Relaxed surfaces of FeCo3N4 (P-43m)

Miller indices refer to the conventional cell with roughly a = 4.2 Å. A slab's termination, or an adsorbate's site, needn't be the most stable one. Unless it was free, the lattice is the bulk crystal's, which may come from another functional.

A (111) slab (15 Co, 5 Fe and 20 N atoms, net moment 6.6 μB), relaxed in r2SCAN with the first 13 atoms held:
40
Lattice="5.9869 0 0 2.9935 5.1848 0 0 0 24.5639" pbc="T T F"
Fe 2.993 1.728 10.162
Co 5.987 1.728 10.162
Co 4.49 4.321 10.162
Co 7.484 4.321 10.162
N 2.993 1.728 11.958
N 5.987 1.694 12.007
N 4.461 4.338 12.007
N 7.513 4.338 12.007
Fe 0 0 12.606
Co 2.993 0 12.606
Co 1.497 2.592 12.606
Co 4.49 2.592 12.606
N 0 0 14.402
N 0 0 7.188
N 4.522 2.611 7.183
N 7.452 2.611 7.183
N 5.987 5.148 7.183
Co 1.492 0.861 7.687
Co 4.495 0.861 7.687
Co 2.993 3.462 7.687
Fe 5.987 3.457 7.681
N 1.52 0.878 9.52
N 4.466 0.878 9.52
N 2.993 3.429 9.52
N 5.987 3.457 9.49
N 4.501 2.599 14.442
N 7.472 2.599 14.442
N 5.987 5.172 14.442
Fe 5.987 3.457 14.973
Co 1.481 0.855 15.156
Co 4.505 0.855 15.156
Co 2.993 3.474 15.156
N 5.987 3.457 16.781
N 1.456 0.841 17.038
N 4.531 0.841 17.038
N 2.993 3.504 17.038
Fe 2.993 1.728 17.323
Co 5.987 1.809 17.41
Co 4.56 4.28 17.41
Co 7.413 4.28 17.41

A (221) slab (24 Co, 8 Fe and 32 N atoms, net moment 9.2 μB), relaxed in r2SCAN with the first 24 atoms held:
64
Lattice="5.9869 0 0 2.9935 8.9804 0 0 0 25.1112" pbc="T T F"
N 4.461 6.007 10.64
N 7.513 6.007 10.64
Fe 2.993 6.985 10.986
Co 5.987 6.985 10.986
N 2.993 3.482 11.303
N 5.987 3.463 11.359
Co 1.497 4.49 11.691
Co 4.49 4.49 11.691
N 1.467 1.018 12.051
N 4.52 1.018 12.051
Co 2.993 1.996 12.397
Fe 5.987 1.996 12.397
N 2.993 7.474 12.715
N 5.987 7.454 12.77
Co 4.49 8.481 13.102
Co 7.484 8.481 13.102
N 4.52 5.009 13.462
N 7.454 5.009 13.462
Co 2.993 5.987 13.808
Fe 5.987 5.987 13.808
N 5.987 2.485 14.126
N 2.993 2.465 14.182
Co 1.497 3.492 14.513
Co 4.49 3.492 14.513
N 2.992 0.471 7.177
N 5.985 0.487 7.205
Co 1.491 1.22 7.677
Co 4.493 1.223 7.675
N 4.54 7.038 7.963
N 7.43 7.039 7.965
Co 2.992 7.99 8.224
Fe 5.984 8.016 8.201
N 2.991 4.535 8.53
N 5.985 4.619 8.558
Co 4.47 5.49 8.875
Co 7.5 5.49 8.875
N 1.511 2.104 9.249
N 4.473 2.107 9.248
Fe 2.991 3.104 9.524
Co 5.987 3.14 9.535
N 5.985 8.499 9.949
N 2.993 8.48 9.993
Co 1.491 0.544 10.258
Co 4.495 0.545 10.257
N 1.531 0.07 14.884
N 4.445 0.081 14.854
Fe 3.002 1.066 15.322
Co 5.973 1.06 15.308
N 6.004 6.583 15.548
N 2.962 6.684 15.542
Co 4.512 7.571 16.026
Co 7.434 7.64 16.052
N 4.423 4.246 16.228
N 1.55 4.02 16.317
Co 6.036 4.98 16.38
Fe 2.918 5.166 16.533
N 3.089 1.655 17.126
Co 1.46 2.402 17.117
Co 4.542 2.721 17.138
N 5.884 1.555 17.15
Fe 3.073 8.878 17.743
Co 5.835 8.953 17.716
N 4.489 7.838 17.829
N 7.43 8.239 17.778

A (110) slab (12 Co, 4 Fe and 16 N atoms, net moment 4.6 μB), relaxed in r2SCAN with the first 16 atoms held:
32
Lattice="4.2334 0 0 0 5.9869 0 0 0 24.6467" pbc="T T F"
N 1.037 0 10.123
Co 2.117 1.497 10.093
N 1.037 2.993 10.063
Co 2.117 4.49 10.093
Fe 0 0 11.59
N 3.196 1.467 11.59
Co 0 2.993 11.59
N 3.196 4.52 11.59
N 1.037 0 13.057
Co 2.117 1.497 13.087
N 1.037 2.993 13.116
Co 2.117 4.49 13.087
Co 0 0 14.583
N 3.196 1.526 14.583
Fe 0 2.993 14.583
N 3.196 4.461 14.583
N 1.228 0 7.097
N 1.157 2.993 7.094
Co 2.026 1.508 7.359
Co 2.026 4.479 7.359
Co 0.124 0 8.517
Fe 0.098 2.993 8.518
N 3.286 1.527 8.636
N 3.286 4.46 8.636
N 1.196 0 16.037
N 1.148 2.993 16.021
Co 2.256 1.522 16.194
Co 2.256 4.465 16.194
Co 4.172 2.993 17.327
Fe 4.214 0 17.354
N 3.366 1.49 17.644
N 3.366 4.497 17.644
